Relaxed crystal structures

Zr10ReSb5 (I422), relaxed in r2SCAN:
{"group": "I422", "cell": {"a": 11.161, "c": 5.635}, "sites": [["Zr", "4c", 0, 0.5, 0], ["Zr", "16k", 0.0762, 0.2141, 0.7572], ["Re", "2a", 0, 0, 0], ["Sb", "2b", 0, 0, 0.5], ["Sb", "8j", 0.3372, 0.8372, 0.25]]}

Zr2TiTe (I-4), relaxed in r2SCAN:
{"group": "I-4", "cell": {"a": 11.105, "c": 5.602}, "sites": [["Ti", "8g", 0.0807, 0.095, 0.1901], ["Zr", "8g", 0.357, 0.0114, 0.98], ["Zr", "8g", 0.1928, 0.2155, 0.7729], ["Te", "8g", 0.2778, 0.0243, 0.4787]]}

Zr2NbSb (I-42m), relaxed in r2SCAN:
{"group": "I-42m", "cell": {"a": 10.993, "c": 5.694}, "sites": [["Zr", "8f", 0.3455, 0, 0], ["Zr", "8i", 0.2164, 0.2164, 0.2286], ["Nb", "8i", 0.0807, 0.0807, 0.7796], ["Sb", "8g", 0.2836, 0, 0.5]]}

Zr2ReAl (F-43m), relaxed in r2SCAN:
{"group": "F-43m", "cell": {"a": 6.59}, "sites": [["Zr", "4a", 0, 0, 0], ["Zr", "4c", 0.25, 0.25, 0.25], ["Re", "4b", 0.5, 0.5, 0.5], ["Al", "4d", 0.75, 0.75, 0.75]]}

Zr5TiTe2 (C2), relaxed in r2SCAN:
{"group": "I2", "cell": {"a": 11.402, "b": 5.624, "c": 11.111, "beta": 89.87}, "sites": [["Ti", "4c", 0.0945, 0.2, 0.0812], ["Zr", "4c", 0.9169, 0.796, 0.1019], ["Zr", "4c", 0.0088, 0.9792, 0.3586], ["Zr", "4c", 0.6423, 0.017, 0.0193], ["Zr", "4c", 0.2151, 0.7797, 0.1934], ["Zr", "4c", 0.8121, 0.2419, 0.2159], ["Te", "4c", 0.0341, 0.4726, 0.2837], ["Te", "4c", 0.7178, 0.5135, 0.0184]]}

Zr11NbSbTe3 (P1), relaxed in r2SCAN:
{"group": "P1", "cell": {"a": 8.506, "b": 8.517, "c": 5.649, "alpha": 70.47, "beta": 70.23, "gamma": 82.88}, "sites": [["Nb", "1a", 0.184, 0.02, 0.109], ["Zr", "1a", 0.828, 0.9904, 0.3238], ["Zr", "1a", 0.0297, 0.8225, 0.8808], ["Zr", "1a", 0.9855, 0.194, 0.7135], ["Zr", "1a", 0.3765, 0.6618, 0.9716], ["Zr", "1a", 0.6335, 0.3538, 1.0021], ["Zr", "1a", 0.6655, 0.6301, 0.3955], ["Zr", "1a", 0.336, 0.3892, 0.6547], ["Zr", "1a", 0.4012, 0.0343, 0.5737], ["Zr", "1a", 0.5978, 0.9817, 0.9967], ["Zr", "1a", 0.0346, 0.6014, 0.4355], ["Zr", "1a", 0.9741, 0.4102, 0.062], ["Sb", "1a", 0.325, 0.7567, 0.4438], ["Te", "1a", 0.679, 0.2642, 0.5217], ["Te", "1a", 0.7473, 0.693, 0.8234], ["Te", "1a", 0.2675, 0.3111, 0.2277]]}

Zr12IrSb3 (P1), relaxed in r2SCAN:
{"group": "P1", "cell": {"a": 8.411, "b": 8.458, "c": 5.711, "alpha": 70.79, "beta": 71.03, "gamma": 84.73}, "sites": [["Zr", "1a", 0.184, 0.02, 0.109], ["Zr", "1a", 0.7971, 1.0106, 0.2948], ["Zr", "1a", 0.0113, 0.8444, 0.846], ["Zr", "1a", 0.9726, 0.2104, 0.6934], ["Zr", "1a", 0.3489, 0.6937, 0.9638], ["Zr", "1a", 0.6123, 0.3638, 0.9834], ["Zr", "1a", 0.6103, 0.6721, 0.3593], ["Zr", "1a", 0.3243, 0.4064, 0.6296], ["Zr", "1a", 0.3858, 0.0321, 0.5193], ["Zr", "1a", 0.5829, 1.0072, 0.95], ["Zr", "1a", 0.007, 0.6192, 0.4152], ["Zr", "1a", 0.9714, 0.4512, 0.0015], ["Ir", "1a", 0.281, 0.7414, 0.4682], ["Sb", "1a", 0.6809, 0.302, 0.478], ["Sb", "1a", 0.7196, 0.7121, 0.7902], ["Sb", "1a", 0.2481, 0.3357, 0.2051]]}
